Relaxed structures: Pm-3m CuAu3(110) on Pnma Sr3GeO(100)

3 cells of CuAu3(110) on 1 of Sr3GeO(100), with [1-11] along [001]; the film is strained by +2.9% and +2.8% in the plane and −2.4% along its normal. The learned potential PET-MAD placed the film on the substrate, for up to three pairs of terminations. DFT then relaxed up to 6 Å on each side of the interface, with the rest of the substrate held and the rest of the film rigid, and the same atoms of each slab alone.

The interface (45 Au, 15 Cu, 14 Ge, 14 O and 42 Sr atoms), relaxed in r2SCAN+rVV10:
130
Lattice="7.1282 0 0 0 10.0686 0 0 0 50.4" pbc="T T F"
Sr 6.179 5.039 6.512
Sr 1.11 0.029 6.569
Sr 3.781 2.507 7.729
O 4.014 5.009 7.745
Sr 3.358 7.479 7.707
O 3.233 10.053 7.818
Ge 0.103 7.492 8.033
Ge 0.01 2.479 8.061
Sr 5.468 9.826 9.328
Sr 1.79 4.812 9.575
Sr 5.325 5.294 9.742
Sr 1.973 0.207 9.905
Ge 3.589 7.576 11.313
Sr 6.764 2.494 11.378
O 0.009 5.019 11.442
Sr 0.384 7.553 11.444
O 7.096 10.065 11.434
Ge 3.527 2.583 11.5
Sr 5.174 5.329 13.021
Sr 5.174 9.774 13.021
Sr 1.61 0.295 13.363
Sr 1.61 4.74 13.363
Sr 3.969 2.517 14.927
Ge 7.101 7.551 14.854
O 3.564 0 14.972
O 3.564 5.034 14.972
Sr 3.159 7.551 15.017
Ge 0.027 2.517 15.089
Sr 5.518 5.329 16.58
Sr 5.518 9.774 16.58
Sr 1.954 0.295 16.922
Sr 1.954 4.74 16.922
Ge 3.591 7.551 18.413
O 0 0 18.53
Sr 6.723 2.517 18.485
O 0 5.034 18.53
Ge 3.537 2.517 18.647
Sr 0.405 7.551 18.575
Sr 5.174 5.329 20.138
Sr 5.174 9.774 20.138
Sr 1.61 0.295 20.48
Sr 1.61 4.74 20.48
Sr 3.969 2.517 22.043
Ge 7.101 7.551 21.971
O 3.564 0 22.088
O 3.564 5.034 22.088
Sr 3.159 7.551 22.133
Ge 0.027 2.517 22.205
Sr 5.518 5.329 23.696
Sr 5.518 9.774 23.696
Sr 1.954 0.295 24.038
Sr 1.954 4.74 24.038
O 0.048 0.015 25.638
Sr 6.776 2.531 25.603
O 0.002 5.033 25.598
Ge 3.607 7.506 25.591
Ge 3.589 2.485 25.703
Sr 0.32 7.568 25.679
Sr 1.906 4.813 27.209
Sr 5.155 9.954 27.158
Sr 5.364 5.166 27.667
Sr 1.669 0.221 27.795
Ge 0.101 7.603 28.923
O 3.298 5.03 29.002
O 3.805 0.021 29.062
Ge 7.086 2.543 29.137
Sr 3.374 7.616 29.275
Sr 3.667 2.536 29.506
Sr 1.352 5.068 30.533
Sr 5.838 9.934 30.72
Au 5.794 6.655 30.796
Au 5.927 3.29 31.406
Au 1.122 8.045 31.436
Au 1.185 2.043 31.534
Au 2.96 0.086 31.819
Au 3.998 4.962 32.107
Au 3.824 7.72 32.614
Cu 3.507 2.562 32.992
Cu 6.135 6.291 33.3
Cu 0.892 9.821 33.345
Au 5.859 1.312 33.423
Au 1.377 4.601 33.44
Au 1.268 7.325 34.21
Au 5.943 3.899 34.348
Au 1.265 2.065 34.449
Au 5.884 8.722 34.359
Au 3.561 0.247 34.487
Au 3.592 5.761 34.625
Au 3.669 2.917 35.826
Au 6.082 6.278 35.932
Cu 3.613 8.036 35.919
Au 1.239 9.61 35.949
Cu 6.04 1.224 36.002
Cu 1.25 4.595 36.018
Au 3.661 0.388 37.229
Au 1.285 2.066 37.229
Au 6.037 3.744 37.229
Au 3.661 5.422 37.229
Au 1.285 7.1 37.229
Au 6.037 8.778 37.229
Au 6.037 1.227 38.609
Cu 3.661 2.905 38.609
Au 1.285 4.583 38.609
Cu 6.037 6.261 38.609
Au 3.661 7.939 38.609
Cu 1.285 9.617 38.609
Au 3.677 0.376 40.01
Au 1.271 2.075 40.01
Au 6.053 3.732 40.01
Au 3.647 5.431 40.01
Au 1.301 7.088 40.01
Au 6.023 8.788 40.01
Cu 6.033 1.226 41.277
Au 3.663 2.904 41.256
Cu 1.281 4.582 41.277
Au 6.038 6.26 41.256
Cu 3.657 7.938 41.277
Au 1.286 9.617 41.256
Au 3.621 0.421 42.901
Au 1.335 2.035 42.899
Au 5.997 3.778 42.901
Au 3.711 5.391 42.899
Au 1.245 7.134 42.901
Au 6.087 8.748 42.899
Cu 3.666 2.907 43.809
Cu 6.043 6.263 43.809
Cu 1.29 9.619 43.809
Au 6.042 1.227 43.869
Au 1.29 4.583 43.869
Au 3.666 7.939 43.869

The strained slab of Pm-3m CuAu3(110) alone (45 Au and 15 Cu atoms), relaxed in r2SCAN+rVV10:
60
Lattice="7.1282 0 0 0 10.0686 0 0 0 25.6" pbc="T T F"
Au 3.555 0.456 6.783
Au 1.317 2.031 6.783
Au 5.931 3.812 6.783
Au 3.693 5.388 6.783
Au 1.179 7.168 6.783
Au 6.069 8.744 6.783
Au 6 1.244 8.027
Cu 3.623 2.923 7.996
Au 1.247 4.6 8.027
Cu 5.999 6.279 7.996
Au 3.624 7.956 8.027
Cu 1.247 9.635 7.996
Au 3.639 0.394 9.484
Au 1.23 2.095 9.484
Au 6.015 3.75 9.484
Au 3.606 5.451 9.484
Au 1.263 7.106 9.484
Au 5.982 8.807 9.484
Cu 5.998 1.246 10.816
Au 3.622 2.923 10.813
Cu 1.245 4.602 10.816
Au 5.998 6.279 10.813
Cu 3.622 7.958 10.816
Au 1.246 9.636 10.813
Au 3.622 0.407 12.199
Au 1.246 2.085 12.199
Au 5.998 3.763 12.199
Au 3.622 5.441 12.199
Au 1.246 7.12 12.199
Au 5.998 8.798 12.199
Au 5.998 1.246 13.579
Cu 3.622 2.924 13.579
Au 1.246 4.602 13.579
Cu 5.998 6.281 13.579
Au 3.622 7.959 13.579
Cu 1.246 9.637 13.579
Au 3.639 0.395 14.979
Au 1.233 2.095 14.98
Au 6.015 3.751 14.979
Au 3.609 5.451 14.98
Au 1.263 7.107 14.979
Au 5.985 8.807 14.98
Cu 5.995 1.245 16.247
Au 3.624 2.923 16.226
Cu 1.242 4.601 16.247
Au 6 6.28 16.226
Cu 3.619 7.957 16.247
Au 1.248 9.636 16.226
Au 3.582 0.441 17.871
Au 1.296 2.054 17.869
Au 5.958 3.797 17.871
Au 3.672 5.411 17.869
Au 1.206 7.153 17.871
Au 6.048 8.767 17.869
Au 6.003 1.246 18.839
Cu 3.628 2.926 18.779
Au 1.251 4.603 18.839
Cu 6.004 6.282 18.779
Au 3.627 7.959 18.839
Cu 1.252 9.639 18.779

The interface (45 Au, 15 Cu, 14 Ge, 14 O and 42 Sr atoms), relaxed in r2SCAN+rVV10:
130
Lattice="7.1282 0 0 0 10.0686 0 0 0 51.2" pbc="T T F"
Sr 1.279 0.061 6.761
Sr 1.278 4.978 6.76
Sr 3.939 2.519 7.837
O 3.374 0.057 8.057
O 3.373 4.974 8.054
Sr 3.493 7.553 8.09
Ge 0.22 7.553 8.18
Ge 0.11 2.516 8.286
Sr 5.58 5.208 9.51
Sr 5.577 9.895 9.511
Sr 2.047 0.258 10.123
Sr 2.046 4.777 10.122
Ge 3.642 7.553 11.474
O 7.118 0.014 11.612
Sr 6.74 2.518 11.603
O 7.119 5.019 11.611
Sr 0.336 7.552 11.585
Ge 3.582 2.519 11.786
Sr 5.174 5.329 13.208
Sr 5.174 9.774 13.208
Sr 1.61 0.295 13.55
Sr 1.61 4.74 13.55
Ge 7.101 7.551 15.041
Sr 3.969 2.517 15.113
O 3.564 0 15.158
O 3.564 5.034 15.158
Sr 3.159 7.551 15.203
Ge 0.027 2.517 15.275
Sr 5.518 5.329 16.766
Sr 5.518 9.774 16.766
Sr 1.954 0.295 17.108
Sr 1.954 4.74 17.108
Ge 3.591 7.551 18.599
O 0 0 18.716
Sr 6.723 2.517 18.671
O 0 5.034 18.716
Ge 3.537 2.517 18.833
Sr 0.405 7.551 18.761
Sr 5.174 5.329 20.324
Sr 5.174 9.774 20.324
Sr 1.61 0.295 20.666
Sr 1.61 4.74 20.666
Sr 3.969 2.517 22.229
Ge 7.101 7.551 22.157
O 3.564 0 22.274
O 3.564 5.034 22.274
Sr 3.159 7.551 22.319
Ge 0.027 2.517 22.392
Sr 5.518 5.329 23.883
Sr 5.518 9.774 23.883
Sr 1.954 0.295 24.225
Sr 1.954 4.74 24.225
Ge 3.58 7.552 25.688
O 0.032 -0.001 25.788
Ge 3.558 2.513 25.85
Sr 6.861 2.524 25.77
O 0.025 5.037 25.792
Sr 0.336 7.544 25.843
Sr 5.065 5.114 27.372
Sr 5.087 9.979 27.37
Sr 1.608 0.151 27.902
Sr 1.576 4.889 27.987
Ge 6.751 2.5 28.972
Ge 6.941 7.554 29
O 3.654 0.011 29.257
O 3.659 5.019 29.291
Sr 3.256 7.569 29.569
Sr 3.377 2.488 29.88
Sr 5.748 9.986 30.85
Sr 5.632 5.159 30.87
Au 0.456 2.649 31.288
Au 0.66 7.44 31.374
Au 1.768 4.967 32.31
Au 2.314 9.585 32.272
Au 4.358 7.67 32.437
Au 4.997 2.443 32.526
Au 2.133 2.059 33.403
Cu 6.991 3.673 33.724
Au 4.459 5.207 33.743
Cu 1.999 7.195 33.679
Au 6.789 8.723 33.712
Cu 4.411 0.173 33.791
Au 6.763 1.219 34.817
Au 6.867 6.123 34.836
Au 2.064 4.479 35.01
Au 1.991 9.664 35.017
Au 4.315 2.758 35.089
Au 4.48 7.767 35.106
Cu 1.962 2.003 36.348
Au 4.436 0.275 36.431
Au 6.775 3.661 36.397
Cu 4.431 5.322 36.44
Au 2.001 7.046 36.374
Cu 6.806 8.72 36.41
Au 6.783 1.153 37.748
Au 4.407 2.832 37.748
Au 2.031 4.51 37.748
Au 6.783 6.188 37.748
Au 4.407 7.866 37.748
Au 2.031 9.544 37.748
Cu 4.407 0.314 39.128
Au 2.031 1.992 39.128
Cu 6.783 3.671 39.128
Au 4.407 5.349 39.128
Cu 2.031 7.027 39.128
Au 6.783 8.705 39.128
Au 6.799 1.141 40.529
Au 4.393 2.841 40.53
Au 2.047 4.497 40.529
Au 6.769 6.197 40.53
Au 4.423 7.853 40.529
Au 2.017 9.553 40.53
Au 4.408 0.313 41.775
Cu 2.027 1.991 41.797
Au 6.784 3.67 41.775
Cu 4.403 5.347 41.797
Au 2.032 7.026 41.775
Cu 6.779 8.704 41.797
Au 6.742 1.187 43.42
Au 4.457 2.801 43.419
Au 1.99 4.543 43.42
Au 6.833 6.157 43.419
Au 4.367 7.899 43.42
Au 2.081 9.513 43.419
Cu 4.412 0.316 44.329
Cu 6.788 3.672 44.329
Cu 2.036 7.029 44.329
Au 2.035 1.992 44.388
Au 4.411 5.349 44.388
Au 6.787 8.705 44.388

The interface (45 Au, 15 Cu, 14 Ge, 14 O and 42 Sr atoms), relaxed in r2SCAN+rVV10:
130
Lattice="7.1282 0 0 0 10.0686 0 0 0 51.84" pbc="T T F"
Sr 1.279 0.061 6.806
Sr 1.278 4.978 6.804
Sr 3.939 2.519 7.882
O 3.374 0.057 8.102
O 3.373 4.974 8.099
Sr 3.493 7.553 8.134
Ge 0.22 7.553 8.224
Ge 0.11 2.516 8.331
Sr 5.58 5.208 9.555
Sr 5.577 9.895 9.556
Sr 2.047 0.258 10.168
Sr 2.046 4.777 10.166
Ge 3.642 7.553 11.519
Sr 6.74 2.518 11.648
Sr 0.336 7.552 11.63
O 7.118 0.014 11.657
O 7.119 5.019 11.655
Ge 3.582 2.519 11.831
Sr 5.174 5.329 13.253
Sr 5.174 9.774 13.253
Sr 1.61 0.295 13.594
Sr 1.61 4.74 13.594
Ge 7.101 7.551 15.085
O 3.564 0 15.203
Sr 3.969 2.517 15.158
O 3.564 5.034 15.203
Sr 3.159 7.551 15.248
Ge 0.027 2.517 15.32
Sr 5.518 5.329 16.811
Sr 5.518 9.774 16.811
Sr 1.954 0.295 17.153
Sr 1.954 4.74 17.153
Ge 3.591 7.551 18.644
Sr 6.723 2.517 18.716
O 0 0 18.761
O 0 5.034 18.761
Sr 0.405 7.551 18.806
Ge 3.537 2.517 18.878
Sr 5.174 5.329 20.369
Sr 5.174 9.774 20.369
Sr 1.61 0.295 20.711
Sr 1.61 4.74 20.711
Ge 7.101 7.551 22.202
O 3.564 0 22.319
Sr 3.969 2.517 22.274
O 3.564 5.034 22.319
Ge 0.027 2.517 22.436
Sr 3.159 7.551 22.364
Sr 5.518 5.329 23.927
Sr 5.518 9.774 23.927
Sr 1.954 0.295 24.269
Sr 1.954 4.74 24.269
Ge 3.563 7.543 25.648
O 0.018 5.058 25.85
Sr 0.376 7.542 25.826
O 0.023 10.033 25.847
Ge 3.556 2.514 25.941
Sr 6.842 2.518 25.892
Sr 5.06 5.292 27.406
Sr 5.056 9.808 27.364
Sr 1.551 0.043 27.998
Sr 1.537 4.976 28.018
Ge 6.812 2.517 29.064
Ge 6.943 7.514 29.113
O 3.63 5.096 29.315
O 3.644 9.97 29.258
Sr 3.491 2.543 29.375
Sr 3.21 7.545 29.975
Sr 5.646 10.029 30.81
Sr 5.503 4.961 30.939
Au 0.589 2.644 31.361
Au 0.444 7.551 31.542
Au 2.982 1.008 31.959
Au 2.829 3.789 32.802
Au 5.003 7.43 32.868
Cu 5.051 2.306 33.02
Cu 2.674 8.697 32.981
Au 0.528 0.278 33.11
Cu 0.658 5.354 33.076
Au 0.291 2.978 34.119
Au 5.207 4.771 34.126
Au 2.838 6.286 34.138
Au 5.062 9.918 34.097
Au 0.376 7.866 34.271
Au 2.672 1.486 34.554
Cu 2.813 3.923 35.641
Cu 5.171 7.161 35.63
Cu 0.343 0.473 35.708
Au 5.186 2.186 35.713
Au 0.432 5.466 35.698
Au 2.834 8.822 35.65
Au 5.215 9.636 36.939
Au 0.479 2.954 36.954
Au 5.186 4.679 37.002
Au 2.816 6.324 36.972
Au 0.449 8.022 37.016
Au 2.861 1.243 37.138
Au 0.416 0.475 38.383
Cu 5.168 2.153 38.383
Au 2.792 3.831 38.383
Cu 0.416 5.509 38.383
Au 5.168 7.187 38.383
Cu 2.792 8.865 38.383
Au 2.792 1.314 39.763
Au 0.416 2.992 39.763
Au 5.168 4.67 39.763
Au 2.792 6.348 39.763
Au 0.416 8.026 39.763
Au 5.168 9.704 39.763
Cu 0.356 0.517 41.133
Au 5.218 2.118 41.124
Cu 2.732 3.873 41.133
Au 0.466 5.474 41.124
Cu 5.108 7.229 41.133
Au 2.842 8.83 41.124
Au 2.704 1.373 42.401
Au 5.08 4.729 42.401
Au 0.328 8.085 42.401
Au 0.335 3.05 42.776
Au 2.712 6.407 42.776
Au 5.088 9.763 42.776
Cu 5.148 2.17 43.802
Cu 0.396 5.526 43.802
Cu 2.772 8.882 43.802
Au 0.445 0.454 43.852
Au 2.821 3.811 43.852
Au 5.197 7.167 43.852
Au 3.062 1.123 45.016
Au 5.438 4.479 45.016
Au 0.686 7.836 45.016

The strained slab of Pm-3m CuAu3(110) alone (45 Au and 15 Cu atoms), relaxed in r2SCAN+rVV10:
60
Lattice="7.1282 0 0 0 10.0686 0 0 0 26.88" pbc="T T F"
Au 3.04 1.125 6.88
Au 5.422 4.476 6.883
Au 0.667 7.836 6.88
Au 0.429 0.455 7.978
Cu 5.15 2.155 8.031
Au 2.807 3.812 7.979
Cu 0.4 5.514 8.03
Au 5.186 7.165 7.978
Cu 2.772 8.873 8.032
Au 0.316 3.064 9.006
Au 2.694 6.421 9.005
Au 5.068 9.773 9.009
Au 2.675 1.376 9.488
Au 5.051 4.734 9.49
Au 0.302 8.09 9.488
Cu 0.381 0.481 10.69
Au 5.234 2.094 10.697
Cu 2.758 3.835 10.691
Au 0.484 5.449 10.696
Cu 5.135 7.193 10.691
Au 2.859 8.805 10.697
Au 0.493 2.915 11.952
Au 2.87 6.271 11.952
Au 5.246 9.628 11.953
Au 2.873 1.249 12.124
Au 5.25 4.606 12.125
Au 0.497 7.961 12.124
Au 0.423 0.46 13.417
Cu 5.175 2.138 13.417
Au 2.799 3.816 13.417
Cu 0.423 5.494 13.417
Au 5.175 7.172 13.417
Cu 2.799 8.85 13.417
Au 2.799 1.299 14.797
Au 0.423 2.977 14.797
Au 5.175 4.655 14.797
Au 2.799 6.333 14.797
Au 0.423 8.011 14.797
Au 5.175 9.689 14.797
Cu 0.363 0.502 16.167
Au 5.226 2.102 16.157
Cu 2.739 3.858 16.167
Au 0.473 5.459 16.157
Cu 5.115 7.214 16.167
Au 2.849 8.815 16.157
Au 2.711 1.358 17.434
Au 5.088 4.714 17.434
Au 0.335 8.07 17.434
Au 0.343 3.035 17.809
Au 2.719 6.391 17.809
Au 5.095 9.748 17.809
Cu 5.156 2.154 18.836
Cu 0.404 5.51 18.836
Cu 2.78 8.867 18.836
Au 0.452 0.439 18.886
Au 2.828 3.795 18.886
Au 5.205 7.152 18.886
Au 3.07 1.108 20.049
Au 5.446 4.464 20.049
Au 0.694 7.82 20.049
